Relaxed structures from a DFT study of the Rh2Si-terminated MnP-type RhSi(101) / 2.6 O atoms per nm² / Rh2Si-terminated MnP-type RhSi(101) junction

They can include metastable forms and reference structures, such as a clean host or a free molecule. Learned potentials proposed many of the starting structures, and made any amorphous part.

The stack (O2Rh71Si71), relaxed in r2SCAN under constraints:
144
Lattice="8.9985 0 0 -3.1828 8.7059 0 0 0 37" pbc="T T F"
Rh 1.142 2.062 6.517
Rh 5.627 2.057 6.5
Rh 0.081 4.964 6.517
Rh 4.566 4.959 6.5
Rh -0.98 7.866 6.517
Rh 3.505 7.861 6.5
Si 7.887 2.883 6.746
Si 6.826 5.785 6.746
Si 5.765 8.687 6.746
Si 3.404 1.244 7.222
Si 2.343 4.146 7.222
Si 1.282 7.048 7.222
Si 5.704 0.441 8.284
Si 4.643 3.342 8.284
Si 3.582 6.244 8.284
Si 0.16 1.703 8.76
Si -0.901 4.605 8.76
Si -1.962 7.507 8.76
Rh 2.42 2.53 9.007
Rh 6.906 2.525 8.989
Rh 1.36 5.432 9.007
Rh 5.845 5.427 8.989
Rh 0.299 8.334 9.007
Rh 4.784 8.329 8.989
Rh 1.105 0.404 10.685
Rh 5.619 0.409 10.702
Rh 0.044 3.306 10.685
Rh 4.558 3.311 10.702
Rh -1.017 6.208 10.685
Rh 3.497 6.213 10.702
Si 3.365 1.23 10.931
Si 2.305 4.132 10.931
Si 1.244 7.034 10.931
Si 6.82 2.493 11.407
Si 5.759 5.395 11.407
Si 4.698 8.297 11.407
Si 0.127 1.694 12.479
Si -0.944 4.59 12.467
Si -2.001 7.49 12.473
Si 4.657 0.047 12.967
Si 3.584 2.961 12.961
Si 2.516 5.855 12.96
Rh 2.388 0.871 13.174
Rh 6.916 0.909 13.188
Rh 1.304 3.761 13.165
Rh 5.863 3.762 13.167
Rh 0.243 6.673 13.166
Rh 4.789 6.689 13.19
Rh 3.494 4.558 14.782
Rh 2.443 7.479 14.792
Rh 0.058 1.704 14.906
Rh 4.526 1.65 14.873
Rh -1.15 4.522 14.92
Rh -2.032 7.446 14.893
Si 6.77 2.453 15.138
Si 5.688 5.429 15.132
Si 4.709 8.278 15.111
Si 2.338 0.851 15.593
Si 1.375 3.761 15.59
Si 0.291 6.721 15.59
O 0.533 5.131 16.089
Si 3.55 3.029 16.66
Si 1.484 8.661 16.666
Si 8.113 1.346 17.127
Si 5.931 7.111 17.12
Si 6.927 4.162 17.179
Rh 4.784 4.979 17.337
Rh 3.736 8.069 17.327
Rh 1.378 2.136 17.377
Rh 5.767 2.08 17.392
Rh -0.766 7.962 17.376
O 0.882 5.265 18.515
Rh -1.028 2.857 19.015
Rh -2.12 5.893 19.027
Rh 0.099 0.035 19.075
Rh 3.472 3.032 19.085
Rh 1.438 8.624 19.089
Si 1.167 3.73 19.185
Si 0.116 6.624 19.192
Si 2.395 0.871 19.292
Rh 2.677 5.941 19.308
Si 5.735 2.105 19.808
Si 4.762 5.025 19.792
Si 3.738 7.964 19.768
Si 7.035 4.222 20.807
Si 8.131 1.322 20.864
Si 6.034 7.165 20.891
Si 2.563 2.615 21.31
Si 0.456 8.375 21.32
Si 1.605 5.527 21.393
Rh 0.318 3.462 21.499
Rh -0.695 6.268 21.509
Rh 1.405 0.538 21.555
Rh 5.913 0.495 21.58
Rh 4.82 3.431 21.583
Rh 3.871 6.365 21.683
Rh 3.544 1.305 23.249
Rh 8.066 1.317 23.265
Rh 2.485 4.194 23.256
Rh 6.999 4.205 23.256
Rh 1.421 7.114 23.26
Rh 5.991 7.13 23.296
Si 5.807 2.131 23.487
Si 4.763 5.037 23.511
Si 3.701 7.938 23.517
Si 1.336 0.497 23.975
Si 0.262 3.4 23.955
Si -0.787 6.289 23.96
Si 2.571 2.592 25.036
Si 1.511 5.494 25.036
Si 0.45 8.396 25.036
Si 7.087 0.953 25.512
Si 6.026 3.855 25.512
Si 4.965 6.757 25.512
Rh 4.834 1.774 25.741
Rh 3.773 4.676 25.741
Rh 2.712 7.578 25.741
Rh 0.349 1.779 25.758
Rh -0.712 4.681 25.758
Rh -1.773 7.583 25.758
Rh 6.971 2.555 27.436
Rh 5.91 5.457 27.436
Rh 4.849 8.359 27.436
Rh 2.486 2.561 27.453
Rh 1.425 5.463 27.453
Rh 0.364 8.364 27.453
Si 1.294 0.48 27.682
Si 0.233 3.382 27.682
Si -0.828 6.284 27.682
Si 4.748 1.743 28.158
Si 3.687 4.645 28.158
Si 2.626 7.547 28.158
Si 7.049 0.939 29.22
Si 5.988 3.841 29.22
Si 4.927 6.743 29.22
Si 1.505 2.202 29.696
Si 0.444 5.104 29.696
Si -0.617 8.006 29.696
Rh 0.312 0.121 29.925
Rh 4.826 0.126 29.943
Rh -0.749 3.023 29.925
Rh 3.765 3.028 29.943
Rh -1.81 5.925 29.925
Rh 2.704 5.93 29.943

The stack (O2Rh71Si71), relaxed in r2SCAN under constraints:
144
Lattice="8.9985 0 0 -3.1828 8.7059 0 0 0 37" pbc="T T F"
Rh 1.142 2.062 6.517
Rh 5.627 2.057 6.5
Rh 0.081 4.964 6.517
Rh 4.566 4.959 6.5
Rh -0.98 7.866 6.517
Rh 3.505 7.861 6.5
Si 7.887 2.883 6.746
Si 6.826 5.785 6.746
Si 5.765 8.687 6.746
Si 3.404 1.244 7.222
Si 2.343 4.146 7.222
Si 1.282 7.048 7.222
Si 5.704 0.441 8.284
Si 4.643 3.342 8.284
Si 3.582 6.244 8.284
Si 0.16 1.703 8.76
Si -0.901 4.605 8.76
Si -1.962 7.507 8.76
Rh 2.42 2.53 9.007
Rh 6.906 2.525 8.989
Rh 1.36 5.432 9.007
Rh 5.845 5.427 8.989
Rh 0.299 8.334 9.007
Rh 4.784 8.329 8.989
Rh 1.105 0.404 10.685
Rh 5.619 0.409 10.702
Rh 0.044 3.306 10.685
Rh 4.558 3.311 10.702
Rh -1.017 6.208 10.685
Rh 3.497 6.213 10.702
Si 3.365 1.23 10.931
Si 2.305 4.132 10.931
Si 1.244 7.034 10.931
Si 6.82 2.493 11.407
Si 5.759 5.395 11.407
Si 4.698 8.297 11.407
Si -0.935 4.592 12.43
Si 0.12 1.699 12.469
Si -2.004 7.483 12.474
Si 3.589 2.931 12.933
Si 4.666 0.067 12.951
Si 2.517 5.859 12.963
Rh 5.823 3.767 13.147
Rh 2.362 0.85 13.176
Rh 6.915 0.901 13.204
Rh 1.366 3.755 13.166
Rh 0.276 6.723 13.176
Rh 4.792 6.677 13.211
Rh -1.081 4.533 14.721
Rh 4.52 1.635 14.843
Rh 0.04 1.815 14.881
Rh 3.494 4.534 14.889
Rh -2.012 7.365 14.89
Rh 2.441 7.49 14.908
Si 5.773 5.322 15.138
Si 4.768 8.349 15.128
Si 6.727 2.546 15.16
Si 2.282 0.833 15.575
Si 1.332 3.751 15.633
Si 0.25 6.705 15.636
O 0.406 5.086 16.129
Si 4.643 0.063 16.694
Si 3.581 2.929 16.677
Si 3.143 6.036 16.674
Si 8.109 1.478 17.094
Si 5.979 7.056 17.138
Rh 5.795 2.104 17.346
Rh 4.966 4.848 17.332
Rh 1.384 2.118 17.393
Rh -0.769 7.986 17.39
Rh 3.75 8.148 17.371
O 0.74 5.205 18.579
Rh 0.087 0.038 19.077
Rh 7.976 2.771 19.108
Rh 3.509 2.969 19.081
Rh -2.142 5.95 19.113
Rh 2.724 5.929 19.098
Rh 1.412 8.678 19.099
Si 1.169 3.701 19.229
Si 0.119 6.641 19.233
Si 2.364 0.856 19.319
Si 5.749 2.137 19.786
Si 4.776 4.981 19.783
Si 3.721 7.953 19.801
Si 7.061 4.229 20.794
Si 8.139 1.308 20.882
Si 6.02 7.166 20.888
Si 2.575 2.607 21.328
Si 0.47 8.38 21.337
Si 1.608 5.519 21.371
Rh 0.349 3.462 21.53
Rh -0.667 6.287 21.536
Rh 1.405 0.522 21.572
Rh 5.905 0.518 21.586
Rh 4.823 3.42 21.597
Rh 3.838 6.321 21.643
Rh 3.547 1.296 23.262
Rh 8.068 1.317 23.277
Rh 2.49 4.194 23.273
Rh 7.007 4.201 23.26
Rh 1.432 7.109 23.275
Rh 5.973 7.112 23.289
Si 5.81 2.13 23.5
Si 4.765 5.025 23.514
Si 3.702 7.932 23.509
Si 1.335 0.488 23.987
Si 0.266 3.397 23.971
Si -0.786 6.282 23.972
Si 2.574 2.586 25.045
Si 1.513 5.488 25.045
Si 0.452 8.39 25.045
Si 7.089 0.947 25.521
Si 6.028 3.849 25.521
Si 4.967 6.751 25.521
Rh 4.836 1.768 25.75
Rh 3.775 4.67 25.75
Rh 2.714 7.572 25.75
Rh 0.351 1.773 25.767
Rh -0.71 4.675 25.767
Rh -1.771 7.577 25.767
Rh 6.973 2.549 27.445
Rh 5.912 5.451 27.445
Rh 4.851 8.353 27.445
Rh 2.488 2.554 27.462
Rh 1.427 5.456 27.462
Rh 0.366 8.358 27.462
Si 1.296 0.474 27.691
Si 0.235 3.376 27.691
Si -0.826 6.278 27.691
Si 4.75 1.737 28.167
Si 3.689 4.639 28.167
Si 2.629 7.541 28.167
Si 7.051 0.933 29.229
Si 5.99 3.835 29.229
Si 4.929 6.737 29.229
Si 1.507 2.196 29.705
Si 0.446 5.098 29.705
Si -0.615 8 29.705
Rh 0.315 0.115 29.934
Rh -0.746 3.017 29.934
Rh -1.807 5.919 29.934
Rh 4.828 0.12 29.952
Rh 3.767 3.022 29.952
Rh 2.706 5.924 29.952

The stack (O2Rh70Si70), relaxed in r2SCAN under constraints:
142
Lattice="8.9985 0 0 -3.1828 8.7059 0 0 0 37" pbc="T T F"
Rh 1.142 2.062 6.517
Rh 5.627 2.057 6.5
Rh 0.081 4.964 6.517
Rh 4.566 4.959 6.5
Rh -0.98 7.866 6.517
Rh 3.505 7.861 6.5
Si 7.887 2.883 6.746
Si 6.826 5.785 6.746
Si 5.765 8.687 6.746
Si 3.404 1.244 7.222
Si 2.343 4.146 7.222
Si 1.282 7.048 7.222
Si 5.704 0.441 8.284
Si 4.643 3.342 8.284
Si 3.582 6.244 8.284
Si 0.16 1.703 8.76
Si -0.901 4.605 8.76
Si -1.962 7.507 8.76
Rh 2.42 2.53 9.007
Rh 6.906 2.525 8.989
Rh 1.36 5.432 9.007
Rh 5.845 5.427 8.989
Rh 0.299 8.334 9.007
Rh 4.784 8.329 8.989
Rh 1.105 0.404 10.685
Rh 5.619 0.409 10.702
Rh 0.044 3.306 10.685
Rh 4.558 3.311 10.702
Rh -1.017 6.208 10.685
Rh 3.497 6.213 10.702
Si 3.365 1.23 10.931
Si 2.305 4.132 10.931
Si 1.244 7.034 10.931
Si 6.82 2.493 11.407
Si 5.759 5.395 11.407
Si 4.698 8.297 11.407
Si 0.127 1.698 12.48
Si -0.929 4.6 12.461
Si -1.995 7.485 12.473
Si 4.68 0.059 12.975
Si 3.592 2.963 12.967
Si 2.523 5.859 12.962
Rh 2.377 0.861 13.171
Rh 6.924 0.929 13.196
Rh 1.332 3.752 13.16
Rh 5.855 3.761 13.153
Rh 0.27 6.708 13.16
Rh 4.806 6.676 13.197
Rh 4.525 1.651 14.846
Rh -1.097 4.552 14.774
Rh 3.482 4.568 14.796
Rh 2.463 7.478 14.801
Rh 0.038 1.771 14.897
Rh -1.982 7.367 14.882
Si 4.764 8.28 15.111
Si 6.753 2.534 15.172
Si 5.707 5.368 15.153
Si 2.328 0.848 15.581
Si 1.355 3.78 15.631
Si 0.322 6.696 15.624
O 0.458 5.104 16.188
Si 4.712 0.004 16.66
Si 3.582 3.029 16.656
Si 8.091 1.392 17.119
Si 5.982 7.045 17.112
Rh 5.812 2.12 17.328
Rh 4.836 4.957 17.324
Rh 3.761 8.035 17.313
Rh 1.388 2.13 17.371
Rh -0.736 7.966 17.366
O 1.259 5.386 18.839
Rh 0.094 0.012 19.031
Rh 3.561 2.89 19.049
Rh 4.607 0.051 19.056
Rh -0.956 2.81 19.065
Rh -2.102 5.928 19.064
Si 1.276 3.755 19.17
Si 0.209 6.636 19.16
Si 2.337 0.832 19.272
Si 5.806 2.148 19.74
Si 4.684 4.983 19.7
Si 3.638 7.868 19.712
Si 7.061 4.231 20.736
Si 8.134 1.284 20.811
Si 5.99 7.129 20.816
Si 2.585 2.597 21.258
Si 0.488 8.371 21.255
Rh 1.405 0.494 21.517
Rh 5.914 0.507 21.539
Rh 0.375 3.445 21.496
Si 1.547 5.487 21.478
Rh -0.667 6.304 21.496
Rh 3.769 6.285 21.509
Rh 4.834 3.412 21.55
Rh 3.545 1.281 23.213
Rh 8.072 1.3 23.223
Rh 2.512 4.163 23.242
Rh 7.014 4.193 23.209
Rh 1.434 7.125 23.238
Rh 5.945 7.092 23.222
Si 5.81 2.117 23.443
Si 4.77 5.009 23.455
Si 3.702 7.926 23.451
Si 1.331 0.473 23.93
Si 0.265 3.377 23.923
Si -0.794 6.273 23.923
Si 2.572 2.572 24.995
Si 1.511 5.474 24.995
Si 0.45 8.376 24.995
Si 7.087 0.933 25.471
Si 6.026 3.835 25.471
Si 4.965 6.737 25.471
Rh 0.349 1.76 25.718
Rh 4.834 1.754 25.7
Rh -0.712 4.662 25.718
Rh 3.773 4.656 25.7
Rh -1.773 7.564 25.718
Rh 2.712 7.558 25.7
Rh 2.486 2.541 27.413
Rh 6.971 2.536 27.395
Rh 1.425 5.443 27.413
Rh 5.91 5.438 27.395
Rh 0.364 8.345 27.413
Rh 4.849 8.34 27.395
Si 1.294 0.46 27.642
Si 0.233 3.362 27.642
Si -0.828 6.264 27.642
Si 4.748 1.723 28.118
Si 3.687 4.625 28.118
Si 2.626 7.527 28.118
Si 7.049 0.919 29.18
Si 5.988 3.821 29.18
Si 4.927 6.723 29.18
Si 1.505 2.182 29.656
Si 0.444 5.084 29.656
Si -0.617 7.986 29.656
Rh 0.313 0.101 29.885
Rh 4.826 0.107 29.902
Rh -0.748 3.003 29.885
Rh 3.765 3.009 29.902
Rh -1.809 5.905 29.885
Rh 2.704 5.911 29.902

The stack (O2Rh70Si70), relaxed in r2SCAN under constraints:
142
Lattice="8.9985 0 0 -3.1828 8.7059 0 0 0 37" pbc="T T F"
Rh 1.142 2.062 6.517
Rh 5.627 2.057 6.5
Rh 0.081 4.964 6.517
Rh 4.566 4.959 6.5
Rh -0.98 7.866 6.517
Rh 3.505 7.861 6.5
Si 7.887 2.883 6.746
Si 6.826 5.785 6.746
Si 5.765 8.687 6.746
Si 3.404 1.244 7.222
Si 2.343 4.146 7.222
Si 1.282 7.048 7.222
Si 5.704 0.441 8.284
Si 4.643 3.342 8.284
Si 3.582 6.244 8.284
Si 0.16 1.703 8.76
Si -0.901 4.605 8.76
Si -1.962 7.507 8.76
Rh 2.42 2.53 9.007
Rh 6.906 2.525 8.989
Rh 1.36 5.432 9.007
Rh 5.845 5.427 8.989
Rh 0.299 8.334 9.007
Rh 4.784 8.329 8.989
Rh 1.105 0.404 10.685
Rh 5.619 0.409 10.702
Rh 0.044 3.306 10.685
Rh 4.558 3.311 10.702
Rh -1.017 6.208 10.685
Rh 3.497 6.213 10.702
Si 3.365 1.23 10.931
Si 2.305 4.132 10.931
Si 1.244 7.034 10.931
Si 6.82 2.493 11.407
Si 5.759 5.395 11.407
Si 4.698 8.297 11.407
Si 0.129 1.699 12.477
Si -0.934 4.598 12.471
Si -1.997 7.483 12.473
Si 2.523 5.856 12.941
Si 4.681 0.057 12.971
Si 3.592 2.966 12.968
Rh 2.381 0.857 13.173
Rh 6.925 0.932 13.197
Rh 1.329 3.761 13.159
Rh 5.853 3.767 13.159
Rh 0.265 6.696 13.157
Rh 4.811 6.669 13.195
Rh 4.539 1.655 14.846
Rh -1.11 4.549 14.798
Rh 3.476 4.592 14.794
Rh 2.467 7.469 14.771
Rh 0.058 1.787 14.888
Rh -1.984 7.345 14.886
Si 4.769 8.294 15.105
Si 6.768 2.527 15.178
Si 5.684 5.358 15.206
Si 2.341 0.845 15.577
Si 1.37 3.783 15.626
Si 0.339 6.679 15.601
O 0.472 5.1 16.205
Si 4.73 0.006 16.641
Si 3.639 3.065 16.656
Si 8.143 1.356 17.112
Si 6.015 7.099 17.111
Rh 5.835 2.076 17.331
Rh -0.703 7.931 17.337
Rh 3.769 7.993 17.29
Rh 1.431 2.147 17.357
Rh 4.617 5.163 17.434
O 1.431 5.462 18.883
Rh 0.193 0.033 18.992
Rh 3.595 2.873 19.038
Rh -0.914 2.753 19.068
Rh -2.143 5.943 19.067
Si 2.926 6.593 19.091
Rh 1.467 8.625 19.057
Si 2.41 0.804 19.248
Si 1.331 3.705 19.191
Si 0.129 6.63 19.193
Si 5.861 2.025 19.736
Si 4.751 4.944 19.775
Si 7.088 4.185 20.704
Si 8.138 1.172 20.788
Si 5.902 7.187 20.784
Si 2.62 2.552 21.241
Si 0.519 8.339 21.253
Rh 1.443 0.465 21.502
Rh 4.871 3.335 21.527
Rh 0.406 3.383 21.477
Rh -0.713 6.301 21.493
Rh 3.681 6.328 21.466
Rh 5.953 0.454 21.562
Si 1.466 5.444 21.598
Rh 3.553 1.255 23.207
Rh 8.102 1.256 23.213
Rh 2.55 4.091 23.217
Rh 7.028 4.153 23.185
Rh 1.425 7.133 23.226
Rh 5.925 7.068 23.193
Si 5.833 2.059 23.416
Si 4.782 4.978 23.406
Si 3.7 7.892 23.438
Si 1.343 0.439 23.915
Si 0.27 3.337 23.907
Si -0.803 6.241 23.914
Si 2.58 2.539 24.98
Si 1.519 5.441 24.98
Si 0.458 8.343 24.98
Si 7.096 0.9 25.456
Si 6.035 3.802 25.456
Si 4.974 6.704 25.456
Rh 0.357 1.727 25.702
Rh 4.842 1.722 25.685
Rh -0.704 4.629 25.702
Rh 3.781 4.624 25.685
Rh -1.765 7.531 25.702
Rh 2.72 7.525 25.685
Rh 2.494 2.508 27.397
Rh 6.98 2.503 27.38
Rh 1.434 5.41 27.397
Rh 5.919 5.405 27.38
Rh 0.373 8.312 27.397
Rh 4.858 8.307 27.38
Si 1.302 0.427 27.626
Si 0.241 3.329 27.626
Si -0.82 6.231 27.626
Si 4.757 1.69 28.102
Si 3.696 4.592 28.102
Si 2.635 7.494 28.102
Si 7.057 0.886 29.164
Si 5.996 3.788 29.164
Si 4.935 6.69 29.164
Si 1.513 2.149 29.64
Si 0.452 5.051 29.64
Si -0.609 7.953 29.64
Rh 0.321 0.069 29.869
Rh 4.834 0.074 29.887
Rh -0.74 2.971 29.869
Rh 3.773 2.976 29.887
Rh -1.801 5.872 29.869
Rh 2.712 5.878 29.887

The stack (O2Rh71Si71), relaxed in r2SCAN under constraints:
144
Lattice="8.9985 0 0 -3.1828 8.7059 0 0 0 37" pbc="T T F"
Rh 1.142 2.062 6.517
Rh 5.627 2.057 6.5
Rh 0.081 4.964 6.517
Rh 4.566 4.959 6.5
Rh -0.98 7.866 6.517
Rh 3.505 7.861 6.5
Si 7.887 2.883 6.746
Si 6.826 5.785 6.746
Si 5.765 8.687 6.746
Si 3.404 1.244 7.222
Si 2.343 4.146 7.222
Si 1.282 7.048 7.222
Si 5.704 0.441 8.284
Si 4.643 3.342 8.284
Si 3.582 6.244 8.284
Si 0.16 1.703 8.76
Si -0.901 4.605 8.76
Si -1.962 7.507 8.76
Rh 2.42 2.53 9.007
Rh 6.906 2.525 8.989
Rh 1.36 5.432 9.007
Rh 5.845 5.427 8.989
Rh 0.299 8.334 9.007
Rh 4.784 8.329 8.989
Rh 1.105 0.404 10.685
Rh 5.619 0.409 10.702
Rh 0.044 3.306 10.685
Rh 4.558 3.311 10.702
Rh -1.017 6.208 10.685
Rh 3.497 6.213 10.702
Si 3.365 1.23 10.931
Si 2.305 4.132 10.931
Si 1.244 7.034 10.931
Si 6.82 2.493 11.407
Si 5.759 5.395 11.407
Si 4.698 8.297 11.407
Si -0.92 4.599 12.405
Si 0.12 1.699 12.489
Si -2 7.485 12.49
Si 4.641 0.081 12.941
Si 3.583 2.922 12.929
Si 2.52 5.856 12.982
Rh 2.341 0.853 13.201
Rh 6.906 0.938 13.19
Rh 5.834 3.749 13.166
Rh 1.373 3.75 13.164
Rh 0.283 6.726 13.167
Rh 4.795 6.661 13.198
Rh -0.902 4.59 14.689
Rh 2.437 7.583 14.838
Rh 4.492 1.641 14.888
Rh -0.029 1.769 14.925
Rh 3.559 4.461 14.853
Rh -2.084 7.344 14.921
Si 4.722 8.324 15.114
Si 6.703 2.599 15.19
Si 5.809 5.233 15.18
Si 2.245 0.822 15.619
Si 1.22 3.858 15.648
Si 0.229 6.536 15.64
Si 2.809 5.956 16.498
Si 3.503 2.932 16.704
O 1.198 5.378 16.69
Si 1.386 8.702 16.683
Si 8.013 1.38 17.135
Rh 7.191 4.198 17.064
Si 5.917 7.059 17.138
Rh 5.727 2.018 17.445
Rh 1.272 2.164 17.392
Rh 4.685 5.006 17.439
Rh -0.819 7.866 17.378
Rh 3.652 7.954 17.404
Rh 3.398 2.854 19.113
Rh 6.727 5.899 19.125
Rh 1.271 8.681 19.102
Rh 5.777 8.677 19.086
Rh 7.898 2.709 19.152
Si 2.203 0.782 19.31
Si 1.097 3.627 19.327
Si -0.004 6.62 19.313
O 1.193 5.36 19.419
Si 5.635 2.06 19.849
Si 4.495 4.971 19.814
Si 3.488 7.799 19.787
Si 6.91 4.176 20.805
Si 7.969 1.191 20.918
Si 5.81 7.09 20.915
Si 2.417 2.543 21.344
Si 0.315 8.303 21.331
Si 1.36 5.424 21.369
Rh 1.247 0.442 21.583
Rh 5.743 0.415 21.611
Rh 0.179 3.34 21.606
Rh 4.666 3.365 21.603
Rh 3.598 6.248 21.606
Rh -0.888 6.255 21.6
Rh 3.377 1.223 23.278
Rh 7.89 1.217 23.309
Rh 2.322 4.122 23.296
Rh 6.828 4.134 23.284
Rh 1.251 7.034 23.298
Rh 5.766 7.042 23.314
Si 5.639 2.057 23.512
Si 4.583 4.953 23.529
Si 3.511 7.851 23.542
Si 1.161 0.413 24.002
Si 0.09 3.316 24.006
Si -0.969 6.214 24.005
Si 2.393 2.51 25.067
Si 1.332 5.412 25.067
Si 0.271 8.314 25.067
Si 6.908 0.871 25.543
Si 5.847 3.773 25.543
Si 4.787 6.675 25.543
Rh 0.17 1.697 25.789
Rh 4.655 1.692 25.772
Rh -0.891 4.599 25.789
Rh 3.594 4.594 25.772
Rh -1.952 7.501 25.789
Rh 2.533 7.496 25.772
Rh 2.307 2.479 27.484
Rh 6.792 2.474 27.467
Rh 1.246 5.381 27.484
Rh 5.731 5.376 27.467
Rh 0.185 8.283 27.484
Rh 4.671 8.278 27.467
Si 1.115 0.398 27.713
Si 0.054 3.3 27.713
Si -1.007 6.202 27.713
Si 4.57 1.661 28.189
Si 3.509 4.563 28.189
Si 2.448 7.465 28.189
Si 6.87 0.857 29.251
Si 5.809 3.759 29.251
Si 4.748 6.661 29.251
Si 1.326 2.12 29.727
Si 0.265 5.022 29.727
Si -0.796 7.924 29.727
Rh 0.134 0.039 29.956
Rh 4.647 0.044 29.974
Rh -0.927 2.941 29.956
Rh 3.586 2.946 29.974
Rh -1.988 5.843 29.956
Rh 2.525 5.848 29.974

The stack (O2Rh71Si71), relaxed in r2SCAN under constraints:
144
Lattice="8.9985 0 0 -3.1828 8.7059 0 0 0 37" pbc="T T F"
Rh 1.142 2.062 6.517
Rh 5.627 2.057 6.5
Rh 0.081 4.964 6.517
Rh 4.566 4.959 6.5
Rh -0.98 7.866 6.517
Rh 3.505 7.861 6.5
Si 7.887 2.883 6.746
Si 6.826 5.785 6.746
Si 5.765 8.687 6.746
Si 3.404 1.244 7.222
Si 2.343 4.146 7.222
Si 1.282 7.048 7.222
Si 5.704 0.441 8.284
Si 4.643 3.342 8.284
Si 3.582 6.244 8.284
Si 0.16 1.703 8.76
Si -0.901 4.605 8.76
Si -1.962 7.507 8.76
Rh 2.42 2.53 9.007
Rh 6.906 2.525 8.989
Rh 1.36 5.432 9.007
Rh 5.845 5.427 8.989
Rh 0.299 8.334 9.007
Rh 4.784 8.329 8.989
Rh 1.105 0.404 10.685
Rh 5.619 0.409 10.702
Rh 0.044 3.306 10.685
Rh 4.558 3.311 10.702
Rh -1.017 6.208 10.685
Rh 3.497 6.213 10.702
Si 3.365 1.23 10.931
Si 2.305 4.132 10.931
Si 1.244 7.034 10.931
Si 6.82 2.493 11.407
Si 5.759 5.395 11.407
Si 4.698 8.297 11.407
Si 0.115 1.694 12.505
Si -0.889 4.577 12.461
Si -1.997 7.532 12.469
Si 3.622 2.934 12.924
Si 4.618 0.07 12.991
Si 2.508 5.863 12.976
Rh 2.354 0.924 13.169
Rh 6.89 0.873 13.201
Rh 1.356 3.723 13.216
Rh 5.9 3.696 13.162
Rh 0.237 6.674 13.203
Rh 4.728 6.796 13.185
Rh 3.716 4.594 14.579
Rh 4.471 1.651 14.835
Rh -0.93 4.438 14.843
Si 5.997 5.503 14.766
Rh 2.307 7.439 14.94
Rh -2.138 7.666 14.864
Rh -0.058 1.645 14.951
Si 6.68 2.505 15.192
Si 4.56 8.265 15.196
Si 2.268 0.982 15.648
Si 0.031 6.632 15.636
Si 1.077 3.616 15.808
O 2.58 4.348 16.208
O 5.444 5.293 16.433
Si 4.452 0.13 16.686
Si 2.227 5.923 16.82
Si 7.917 1.254 17.244
Si 6.71 4.253 17.215
Si 5.785 6.96 17.17
Rh 5.768 2.068 17.376
Rh 3.584 7.872 17.4
Rh -0.945 7.954 17.427
Rh 1.102 1.996 17.521
Rh -0.001 5.063 17.496
Rh 4.412 0.032 19.106
Rh 7.761 2.967 19.144
Rh 6.714 5.823 19.141
Rh 5.684 8.603 19.141
Rh 3.305 2.918 19.178
Rh 2.261 5.856 19.152
Si 1.056 3.737 19.337
Si 2.127 0.802 19.363
Si -0.024 6.667 19.372
Si 5.571 2.114 19.817
Si 4.499 5.001 19.766
Si 3.47 7.881 19.845
Si 7.903 1.295 20.863
Si 6.825 4.219 20.927
Si 5.758 7.068 20.944
Si 2.363 2.576 21.363
Si 1.275 5.457 21.393
Si 0.243 8.373 21.379
Rh 1.17 0.484 21.601
Rh 5.672 0.497 21.618
Rh 0.105 3.377 21.608
Rh 4.616 3.414 21.646
Rh -0.96 6.303 21.638
Rh 3.545 6.264 21.653
Rh 3.302 1.271 23.307
Rh 7.818 1.273 23.313
Rh 2.235 4.166 23.316
Rh 6.764 4.182 23.335
Rh 1.182 7.082 23.317
Rh 5.693 7.078 23.338
Si 5.567 2.098 23.543
Si 3.442 7.904 23.545
Si 4.5 4.993 23.558
Si 1.079 0.463 24.023
Si 0.019 3.358 24.026
Si -1.039 6.267 24.04
Si 2.319 2.56 25.092
Si 1.258 5.462 25.092
Si 0.197 8.364 25.092
Si 6.835 0.921 25.568
Si 5.774 3.823 25.568
Si 4.713 6.725 25.568
Rh 0.096 1.747 25.814
Rh 4.581 1.742 25.797
Rh -0.965 4.649 25.814
Rh 3.52 4.644 25.797
Rh 2.46 7.546 25.797
Rh -2.026 7.551 25.814
Rh 2.234 2.529 27.51
Rh 6.719 2.523 27.492
Rh 1.173 5.431 27.51
Rh 5.658 5.425 27.492
Rh 0.112 8.333 27.51
Rh 4.597 8.327 27.492
Si 1.041 0.448 27.739
Si -0.02 3.35 27.739
Si -1.081 6.252 27.739
Si 4.496 1.711 28.215
Si 3.435 4.613 28.215
Si 2.374 7.515 28.215
Si 6.796 0.907 29.277
Si 5.735 3.809 29.277
Si 4.674 6.711 29.277
Si 1.252 2.17 29.753
Si 0.191 5.072 29.753
Si -0.87 7.974 29.753
Rh 0.06 0.089 29.982
Rh 4.573 0.094 29.999
Rh -1.001 2.991 29.982
Rh 3.513 2.996 29.999
Rh -2.062 5.893 29.982
Rh 2.452 5.898 29.999
